Relaxed structures from a DFT study of these cases:
- a Ge dangling bond (backed by two O and one Ge) with added F near the interface of GeO2 on Ge(001) (model 2)
- a Ge dangling bond (backed by two O and one Ge) near the interface of GeO2 on Ge(001) (model 2)

They can include metastable forms and reference structures, such as a clean host or a free molecule. Learned potentials proposed many of the starting structures, and made any amorphous part.

A periodic cell (FGe124H4O64, charge -1), relaxed in HSE06:
193
Lattice="11.3532 0 0 0 11.3532 0 -0.3471 0.6245 28.2975" pbc="T T T"
O 11.116 2.526 0.088
Ge 4.582 4.327 0.108
O 6.206 8.176 0.133
Ge 7.647 1.685 0.196
O 0.655 8.365 0.186
O 3.993 9.806 0.342
O 9.855 10.162 0.885
O 9.546 4.53 1.02
Ge 5.211 8.97 1.347
Ge 2.909 5.701 1.415
Ge 11.068 9.018 1.543
Ge 5.865 2.837 1.559
Ge 8.709 11.34 1.625
Ge 8.403 5.731 1.656
Ge 2.25 0.763 1.771
Ge 0.383 2.446 1.757
Ge 1.375 4.419 2.843
Ge 4.122 7.285 2.841
Ge 6.91 10.154 2.812
Ge 9.812 7.324 2.863
Ge 4.197 1.651 2.965
Ge 1.288 10.226 3.005
Ge 9.919 1.505 3.116
Ge 6.974 4.394 3.084
Ge 11.262 5.86 4.243
Ge 5.586 0.183 4.344
Ge 2.714 8.689 4.296
Ge 8.319 8.693 4.273
Ge 8.46 2.994 4.419
Ge 2.807 3.12 4.369
Ge 5.543 5.918 4.361
Ge 11.258 0.13 4.566
Ge 1.283 7.279 5.728
Ge 4.164 10.091 5.729
Ge 1.392 1.64 5.781
Ge 6.984 1.602 5.795
Ge 9.896 4.448 5.762
Ge 4.165 4.502 5.824
Ge 6.999 7.288 5.78
Ge 9.749 10.045 5.802
Ge 2.775 0.183 7.147
Ge 8.389 0.165 7.199
Ge -0.048 3.034 7.205
Ge 5.563 3.029 7.207
Ge 2.708 5.896 7.191
Ge 8.44 5.853 7.165
Ge 5.573 8.701 7.196
Ge 11.223 8.671 7.191
Ge 4.133 1.586 8.637
Ge 9.832 1.598 8.589
Ge 7.007 4.45 8.587
Ge 1.326 4.47 8.645
Ge 9.834 7.246 8.62
Ge 4.157 7.271 8.615
Ge 1.322 10.148 8.579
Ge 6.994 10.119 8.635
Ge 8.427 3.037 9.992
Ge 5.588 5.85 10.033
Ge 2.726 8.699 9.976
Ge 8.395 8.655 10.021
Ge -0.115 11.539 10.023
F 2.711 11.568 9.974
Ge 5.601 11.564 10.028
Ge 2.747 3.054 10.053
Ge -0.116 5.845 10.061
Ge 7.003 1.654 11.426
Ge 1.352 7.28 11.409
Ge 4.126 10.144 11.376
Ge 9.822 10.081 11.407
Ge 1.337 1.594 11.46
Ge 4.173 4.447 11.489
Ge 9.823 4.405 11.465
Ge 6.971 7.274 11.484
Ge -0.074 8.671 12.819
Ge 5.493 8.722 12.822
Ge 8.373 11.508 12.76
Ge -0.096 3.017 12.893
Ge 5.596 3.031 12.935
Ge 8.395 5.819 12.869
Ge 2.762 5.908 12.87
Ge 2.794 11.534 12.873
Ge 9.77 1.521 14.183
Ge 9.903 7.202 14.229
Ge 1.387 10.06 14.223
Ge 6.922 10.159 14.186
Ge 1.322 4.522 14.269
Ge 4.213 1.541 14.352
Ge 6.987 4.474 14.406
Ge 4.131 7.336 14.351
Ge 8.269 8.563 15.393
Ge -0.055 11.499 15.5
Ge 8.388 2.906 15.634
Ge 2.791 3.096 15.567
Ge -0.106 5.857 15.803
Ge 5.854 6.284 15.77
Ge 2.675 8.683 15.812
Ge 5.623 11.449 15.834
O 7.129 7.439 16.136
H 3.617 3.947 16.542
Ge 1.191 1.771 16.773
O 8.855 9.354 16.845
Ge 10.106 3.994 16.944
Ge 7.051 1.596 17.176
Ge 10.388 10.09 17.247
Ge 1.051 7.466 17.297
Ge 4.042 10.113 17.256
O 0.04 2.914 17.52
O 5.269 6.193 17.455
O 0.028 8.781 17.902
O 5.928 2.713 18.045
Ge 2.59 0.541 18.345
O 9.226 4.284 18.455
O 4.581 8.913 18.485
O 9.984 11.24 18.508
O 1.644 6.615 18.75
Ge 5.305 7.349 18.776
Ge 8.357 0.452 18.899
O 7.328 10.37 18.978
O 3.353 1.981 19.092
Ge 4.995 2.378 19.477
O 1.61 11.001 19.504
O 6.796 7.727 19.627
O 4.416 6.4 19.963
Ge 9.849 4.243 20.07
O 5.632 0.909 20.178
H 8.501 1.17 20.237
O 10.766 5.717 20.3
Ge 1.153 5.904 20.27
Ge 7.285 9.26 20.296
O 10.831 2.849 20.458
O 1.847 4.296 20.544
O 5.143 3.635 20.655
O 8.846 9.068 21.02
O 8.442 4.006 21.054
Ge 1.091 11.258 21.138
Ge 5.024 5.288 21.154
Ge 0.937 3.049 21.394
O 10.746 11.044 21.396
O 1.678 1.495 21.578
O 1.578 6.891 21.645
O 6.343 9.986 21.6
Ge 5.707 11.593 21.776
O 6.519 5.824 21.861
O 1.81 9.967 22.036
O 3.982 8.296 22.342
Ge 9.74 9.924 22.257
Ge 7.871 4.898 22.424
O 3.869 5.386 22.454
O 4.186 11.311 22.561
O 6.496 1.442 22.731
Ge 2.989 6.866 22.664
Ge 3.329 9.838 22.834
O 9.205 5.891 22.92
O 0.509 3.591 22.991
O 10.385 8.578 23.146
O 8.794 10.939 23.32
O 7.427 3.889 23.76
Ge 9.346 7.356 23.836
O 7.704 7.954 24.008
Ge 6.715 2.369 24.18
O 0.623 11.047 24.264
O 2.652 6.964 24.376
H 1.361 10.438 24.426
Ge 0.918 3.278 24.65
O 3.005 9.745 24.566
O 2.57 2.728 24.76
Ge 8.466 11.227 25.008
O 5.33 2.784 25.136
O 7.851 1.501 25.17
O 10.217 7.066 25.295
O 0.69 4.818 25.392
O 5.115 8.145 25.366
Ge 3.368 8.215 25.372
Ge 6.823 8.495 25.419
O -0.103 2.117 25.455
O 7.156 10.207 25.571
Ge 0.117 11.762 25.76
Ge 3.814 2.745 25.972
O 9.851 11.143 26.072
Ge 10.772 5.69 26.182
O 9.383 4.692 26.543
O 7.525 7.569 26.715
O 2.523 8.164 26.876
O 3.818 1.303 26.964
O 3.534 4.134 26.994
O 1.264 11.361 27.015
H 6.638 1.842 27.21
O 0.175 6.367 27.586
O 5.353 6.105 27.672
Ge 2.677 11.793 28
Ge 9.177 3.877 28.085
Ge 1.32 7.608 28.062
Ge 6.613 7.232 28.17
